Relaxed structures: Pm-3m CoGa(110) on Fm-3m PbS(100)

3 cells of CoGa(110) on 2 of PbS(100), with [1-10] along [011]; the film is strained by +4.8% and −1.2% in the plane and −0.6% along its normal. The learned potential PET-MAD placed the film on the substrate, for up to three pairs of terminations. DFT then relaxed up to 6 Å on each side of the interface, with the rest of the substrate held and the rest of the film rigid, and the same atoms of each slab alone.

The interface (18 Co, 18 Ga, 16 Pb and 16 S atoms), relaxed in r2SCAN+rVV10:
68
Lattice="4.2033 0 0 0 8.4066 0 0 0 48" pbc="T T F"
Pb 2.106 2.104 7.309
Pb 2.106 6.307 7.309
S 0.006 0.008 7.355
S 0.006 4.211 7.355
S 2.107 2.099 10.086
Pb 0.003 4.201 10.13
S 2.107 6.302 10.086
Pb 0.003 8.404 10.13
S 0 0 13.239
Pb 2.102 2.102 13.239
S 0 4.203 13.239
Pb 2.102 6.305 13.239
Pb 0 0 16.211
S 2.102 2.102 16.211
Pb 0 4.203 16.211
S 2.102 6.305 16.211
S 0 0 19.183
Pb 2.102 2.102 19.183
S 0 4.203 19.183
Pb 2.102 6.305 19.183
Pb 0 0 22.156
S 2.102 2.102 22.156
Pb 0 4.203 22.156
S 2.102 6.305 22.156
Pb 2.219 2.095 25.003
S 4.105 4.212 24.963
Pb 2.171 6.299 25.01
S 4.106 8.39 24.96
Pb 1.379 0.012 28.015
Pb 1.379 4.112 28.013
S 3.829 2.061 28.311
S 3.864 6.263 28.852
Co 0.297 2.058 30.497
Co 0.399 4.899 30.578
Co 0.399 7.621 30.578
Ga 2.427 0.651 30.661
Ga 2.427 3.462 30.661
Ga 2.381 6.26 30.7
Ga 0.214 0.657 32.563
Co 2.282 2.056 32.623
Ga 0.214 3.456 32.564
Ga 0.212 6.26 32.617
Co 2.316 4.857 32.657
Co 2.315 7.663 32.657
Ga 2.285 0.659 34.616
Co 0.176 2.056 34.58
Ga 2.285 3.453 34.616
Co 0.181 4.851 34.597
Ga 2.287 6.259 34.627
Co 0.181 7.668 34.597
Ga 0.173 0.655 36.604
Co 2.274 2.056 36.586
Ga 0.173 3.458 36.604
Co 2.274 4.858 36.586
Ga 0.173 6.26 36.604
Co 2.274 7.66 36.586
Ga 2.272 0.656 38.585
Co 0.17 2.055 38.553
Ga 2.272 3.458 38.585
Co 0.17 4.857 38.553
Ga 2.272 6.26 38.585
Co 0.17 7.659 38.553
Co 2.271 2.056 40.47
Co 2.271 4.858 40.47
Co 2.271 7.66 40.47
Ga 0.171 0.654 40.711
Ga 0.171 3.456 40.711
Ga 0.171 6.259 40.711

The strained slab of Pm-3m CoGa(110) alone (18 Co and 18 Ga atoms), relaxed in r2SCAN+rVV10:
36
Lattice="4.2033 0 0 0 8.4066 0 0 0 24" pbc="T T F"
Ga 2.244 0.652 6.894
Ga 2.244 3.455 6.894
Ga 2.244 6.257 6.894
Co 0.14 2.053 7.136
Co 0.14 4.855 7.136
Co 0.14 7.658 7.136
Ga 0.142 0.653 9.021
Ga 0.142 3.455 9.021
Ga 0.142 6.257 9.021
Co 2.244 2.052 9.05
Co 2.244 4.854 9.05
Co 2.244 7.656 9.05
Ga 2.247 0.652 10.999
Co 0.145 2.053 11.019
Ga 2.247 3.454 10.999
Co 0.145 4.855 11.019
Ga 2.247 6.256 10.999
Co 0.145 7.657 11.019
Ga 0.147 0.652 12.999
Co 2.249 2.053 12.981
Ga 0.147 3.454 12.999
Co 2.249 4.855 12.981
Ga 0.147 6.257 12.999
Co 2.249 7.657 12.981
Co 0.145 2.052 14.947
Co 0.145 4.854 14.947
Co 0.145 7.656 14.947
Ga 2.247 0.652 14.98
Ga 2.247 3.455 14.98
Ga 2.247 6.257 14.98
Co 2.246 2.053 16.865
Co 2.246 4.855 16.865
Co 2.246 7.657 16.865
Ga 0.146 0.651 17.105
Ga 0.146 3.453 17.105
Ga 0.146 6.255 17.105
